Relaxed crystal structures

K2Li2TiS4 (I-42m), relaxed in r2SCAN+rVV10:
{"group": "I-42m", "cell": {"a": 6.161, "c": 13.511}, "sites": [["K", "4e", 0, 0, 0.2812], ["Li", "4c", 0, 0.5, 0], ["Ti", "2a", 0, 0, 0], ["S", "8i", 0.2153, 0.2153, 0.0918]]}

Li4TiS4 (P42/nmc), relaxed in r2SCAN+rVV10:
{"group": "P4_2/nmc", "origin": 2, "cell": {"a": 7.772, "c": 5.892}, "sites": [["Li", "8f", 0.5282, 0.4718, 0.25], ["Ti", "2a", 0.75, 0.25, 0.75], ["S", "8g", 0.25, 0.5061, 0.0419]]}

Na4TiS4 (P42/nmc), no spin, relaxed in r2SCAN+rVV10:
{"group": "P4_2/nmc", "origin": 2, "cell": {"a": 7.934, "c": 6.422}, "sites": [["Na", "8g", 0.25, 0.0254, 0.6074], ["Ti", "2a", 0.75, 0.25, 0.75], ["S", "8g", 0.25, 0.5217, 0.0407]]}

Li2S (P-62m), relaxed in r2SCAN+rVV10:
{"group": "P-62m", "cell": {"a": 6.284, "c": 3.717}, "sites": [["S", "1b", 0, 0, 0.5], ["S", "2c", "1/3", "2/3", 0], ["Li", "3f", 0.2569, 0, 0], ["Li", "3g", 0.5864, 0, 0.5]]}

Li4TiS4 (I41/amd), no spin, relaxed in r2SCAN+rVV10:
{"group": "I4_1/amd", "origin": 2, "cell": {"a": 8.567, "c": 9.099}, "sites": [["Li", "16f", 0.3455, 0, 0], ["Ti", "4a", 0, 0.75, 0.125], ["S", "16h", 0, 0.0355, 0.7256]]}

K3LiS2 (R32), relaxed in r2SCAN+rVV10:
{"group": "R32", "cell": {"a": 8.178, "c": 9.36}, "sites": [["Li", "3a", 0, 0, 0], ["S", "6c", 0, 0, 0.2413], ["K", "9e", 0.253, 0, 0.5]]}

Li4TiS4 (Cmcm), relaxed in r2SCAN+rVV10:
{"group": "Cmcm", "cell": {"a": 9.593, "b": 9.182, "c": 7.753}, "sites": [["Ti", "4c", 0, 0.3397, 0.25], ["S", "8f", 0, 0.2051, 0.0036], ["S", "8g", 0.1988, 0.4717, 0.25], ["Li", "8e", 0.16, 0, 0], ["Li", "8g", 0.347, 0.2362, 0.25]]}

Li4TiS4 (I222), no spin, relaxed in r2SCAN+rVV10:
{"group": "I222", "cell": {"a": 5.767, "b": 5.685, "c": 10.725}, "sites": [["Ti", "2a", 0, 0, 0], ["Li", "2b", 0.5, 0, 0], ["Li", "2c", 0, 0, 0.5], ["Li", "4j", 0, 0.5, 0.2337], ["S", "8k", 0.24, 0.2241, 0.1187]]}

Li4TiS4 (Fmm2), no spin, relaxed in r2SCAN+rVV10:
{"group": "Fmm2", "cell": {"a": 8.104, "b": 7.809, "c": 10.89}, "sites": [["Ti", "4a", 0, 0, 0], ["Li", "4a", 0, 0, 0.271], ["Li", "4a", 0, 0, 0.5338], ["Li", "8b", 0.25, 0.25, 0.2602], ["S", "8d", 0.2207, 0, 0.128], ["S", "8c", 0, 0.2439, 0.8872]]}

Li4TiS4 (C2), relaxed in r2SCAN+rVV10:
{"group": "I2", "cell": {"a": 5.962, "b": 5.897, "c": 9.832, "beta": 93.51}, "sites": [["Ti", "2a", 0, 0, 0], ["S", "4c", 0.2025, 0.2245, 0.1483], ["S", "4c", 0.2405, 0.7676, 0.8964], ["Li", "4c", -0.0364, 0.5154, 0.2587], ["Li", "4c", 0.1241, 0.0925, 0.379]]}
